Relaxed crystal structures

W3Mn2Al (P-3m1), relaxed in r2SCAN:
{"group": "P-3m1", "cell": {"a": 4.342, "c": 5.414}, "sites": [["Al", "1a", 0, 0, 0], ["Mn", "2d", "1/3", "2/3", 0.1709], ["W", "2d", "1/3", "2/3", 0.6764], ["W", "1b", 0, 0, 0.5]]}
